Relaxed surfaces of Cs8SnPb7O12 (P21/m)

Miller indices refer to the conventional cell with roughly a = 14.1 Å, b = 6.3 Å, c = 18.3 Å, beta = 90.0°. A slab's termination, or an adsorbate's site, needn't be the most stable one. Unless it was free, the lattice is the bulk crystal's, which may come from another functional.

A (100) slab (16 Cs, 24 O, 14 Pb and 2 Sn atoms), relaxed in r2SCAN:
56
Lattice="6.3324 0 0 0 18.3385 0 0 0 27.5531" pbc="T T F"
Cs 4.749 1.672 8.408
Cs 4.749 10.838 8.417
Pb 4.749 6.654 8.613
Pb 4.749 15.814 8.702
Cs 1.583 4.458 8.901
Cs 1.583 13.648 8.913
O 4.749 4.519 9.004
O 4.749 13.667 9.066
Pb 1.583 8.51 9.567
Pb 1.583 17.668 9.699
O 0.027 7.052 10.042
O 3.139 7.052 10.042
O 0.024 16.187 10.133
O 3.142 16.187 10.133
O 3.186 2.48 10.686
O 6.312 2.48 10.686
O 0.025 11.635 10.703
O 3.141 11.635 10.703
Pb 4.749 3.973 11.116
Pb 4.749 13.098 11.164
O 1.583 9.187 11.671
O 1.583 18.285 11.812
Cs 4.749 8.889 11.928
Sn 1.583 11.206 11.98
Cs 4.749 18.123 11.957
Pb 1.583 2.099 12.101
Cs 1.583 6.335 12.462
Cs 1.583 15.409 12.505
Cs 4.749 2.864 15.048
Cs 4.749 11.938 15.091
Pb 4.749 16.174 15.452
Cs 1.583 0.15 15.596
Sn 4.749 7.067 15.573
Cs 1.583 9.384 15.625
O 4.749 18.327 15.741
O 4.749 9.086 15.882
Pb 1.583 5.175 16.389
Pb 1.583 14.3 16.437
O 3.191 6.637 16.85
O 6.307 6.637 16.85
O 0.02 15.792 16.867
O 3.146 15.792 16.867
O 3.19 2.086 17.42
O 6.309 2.086 17.42
O 3.193 11.221 17.511
O 6.306 11.221 17.511
Pb 4.749 0.605 17.854
Pb 4.749 9.763 17.986
O 1.583 4.605 18.487
O 1.583 13.754 18.55
Cs 4.749 4.624 18.64
Cs 4.749 13.815 18.652
Pb 1.583 2.459 18.851
Pb 1.583 11.619 18.94
Cs 1.583 7.434 19.136
Cs 1.583 16.601 19.145

A (100) slab (16 Cs, 24 O, 14 Pb and 2 Sn atoms), relaxed in r2SCAN:
56
Lattice="6.3324 0 0 0 18.3385 0 0 0 27.647" pbc="T T F"
Cs 4.749 2.894 8.431
Cs 4.749 11.922 8.436
Pb 4.749 16.219 8.693
Cs 1.583 0.09 8.944
Sn 4.749 7.02 8.861
Cs 1.583 9.186 8.925
O 4.749 0.02 9.072
O 4.749 9.052 9.147
Pb 1.583 5.197 9.732
Pb 1.583 14.354 9.681
O 0.026 15.829 10.124
O 3.14 15.829 10.124
O 3.184 6.665 10.174
O 6.315 6.665 10.174
O 3.185 2.076 10.738
O 6.314 2.076 10.738
O 3.187 11.176 10.723
O 6.311 11.176 10.723
Pb 4.749 0.59 11.172
Pb 4.749 9.712 11.228
O 1.583 13.74 11.8
O 1.583 4.605 11.854
Cs 4.749 13.92 11.945
Cs 4.749 4.725 12.024
Pb 1.583 11.597 12.129
Pb 1.583 2.454 12.155
Cs 1.583 7.434 12.534
Cs 1.583 16.592 12.488
Cs 4.749 10.905 15.113
Cs 4.749 1.746 15.159
Pb 4.749 6.742 15.518
Pb 4.749 15.884 15.492
Cs 1.583 13.613 15.623
Cs 1.583 4.418 15.702
O 4.749 4.598 15.847
O 4.749 13.733 15.793
Pb 1.583 8.627 16.419
Pb 1.583 17.749 16.475
O 0.021 7.163 16.924
O 3.145 7.163 16.924
O 0.018 16.262 16.909
O 3.148 16.262 16.909
O 3.192 2.509 17.523
O 6.306 2.509 17.523
O 0.017 11.674 17.473
O 3.149 11.674 17.473
Pb 4.749 13.141 17.915
Pb 4.749 3.984 17.966
O 1.583 9.286 18.5
O 1.583 18.318 18.575
Cs 4.749 9.152 18.722
Cs 4.749 18.248 18.703
Sn 1.583 11.318 18.786
Pb 1.583 2.12 18.954
Cs 1.583 6.416 19.211
Cs 1.583 15.445 19.216

A (100) slab (32 Cs, 48 O, 28 Pb and 4 Sn atoms), relaxed in r2SCAN with the first 56 atoms held:
112
Lattice="6.3324 0 0 0 18.3385 0 0 0 41.6212" pbc="T T F"
Cs 4.749 3.017 15.207
Cs 4.749 12.076 15.177
Pb 4.749 16.386 15.606
Sn 4.749 7.228 15.708
Cs 1.583 9.509 15.718
Cs 1.583 0.319 15.777
O 4.749 0.177 15.944
O 4.749 9.243 15.999
Pb 1.583 5.38 16.534
Pb 1.583 14.53 16.551
O 3.19 6.819 16.977
O 6.308 6.819 16.977
O 0.021 15.987 17
O 3.146 15.987 17
O 3.185 2.258 17.585
O 6.313 2.258 17.585
O 3.189 11.375 17.586
O 6.31 11.375 17.586
Pb 4.749 0.8 18.027
Pb 4.749 9.936 18.07
O 1.583 4.787 18.624
O 1.583 13.908 18.64
Cs 4.749 4.888 18.826
Cs 4.749 14.051 18.789
Pb 1.583 2.656 18.977
Pb 1.583 11.78 18.978
Cs 1.583 7.59 19.343
Cs 1.583 16.727 19.363
Cs 4.749 1.611 22.258
Cs 4.749 10.748 22.278
Pb 4.749 6.558 22.643
Pb 4.749 15.682 22.644
Cs 1.583 4.287 22.832
Cs 1.583 13.45 22.795
O 4.749 4.431 22.981
O 4.749 13.552 22.998
Pb 1.583 8.402 23.551
Pb 1.583 17.538 23.594
O 0.023 6.964 24.035
O 3.144 6.964 24.035
O 0.019 16.081 24.036
O 3.147 16.081 24.036
O 3.187 2.352 24.621
O 6.312 2.352 24.621
O 0.024 11.519 24.645
O 3.142 11.519 24.645
Pb 4.749 3.808 25.071
Pb 4.749 12.959 25.088
O 1.583 9.095 25.622
O 1.583 18.161 25.677
Cs 4.749 18.019 25.844
Cs 4.749 8.83 25.904
Sn 1.583 11.11 25.913
Pb 1.583 1.953 26.015
Cs 1.583 6.262 26.444
Cs 1.583 15.321 26.414
Cs 4.749 1.812 8.527
Cs 4.749 10.969 8.528
Pb 4.749 6.788 8.74
Pb 4.749 15.946 8.801
Cs 1.583 4.592 9.028
Cs 1.583 13.783 9.018
O 4.749 4.654 9.133
O 4.749 13.8 9.167
Pb 1.583 8.645 9.69
Pb 1.583 17.801 9.801
O 0.027 7.187 10.168
O 3.14 7.187 10.168
O 0.024 16.321 10.233
O 3.143 16.321 10.233
O 3.186 2.614 10.809
O 6.312 2.614 10.809
O 0.025 11.771 10.812
O 3.141 11.771 10.812
Pb 4.749 4.104 11.244
Pb 4.749 13.237 11.267
O 1.583 9.326 11.794
O 1.583 0.076 11.915
Cs 4.749 9.028 12.046
Sn 1.583 11.348 12.091
Cs 4.749 18.255 12.054
Pb 1.583 2.224 12.223
Cs 1.583 6.469 12.586
Cs 1.583 15.548 12.613
Cs 4.749 2.79 29.008
Cs 4.749 11.869 29.035
Pb 4.749 16.114 29.398
Sn 4.749 6.991 29.53
Cs 1.583 0.084 29.567
Cs 1.583 9.31 29.576
O 4.749 18.263 29.706
O 4.749 9.012 29.828
Pb 1.583 5.101 30.354
Pb 1.583 14.235 30.377
O 3.191 6.567 30.809
O 6.308 6.567 30.809
O 0.02 15.724 30.812
O 3.146 15.724 30.812
O 3.19 2.018 31.388
O 6.309 2.018 31.388
O 3.193 11.151 31.453
O 6.306 11.151 31.453
Pb 4.749 0.537 31.82
Pb 4.749 9.694 31.931
O 1.583 4.539 32.454
O 1.583 13.685 32.488
Cs 4.749 4.555 32.603
Cs 4.749 13.746 32.593
Pb 1.583 2.392 32.82
Pb 1.583 11.551 32.882
Cs 1.583 7.37 33.093
Cs 1.583 16.527 33.094
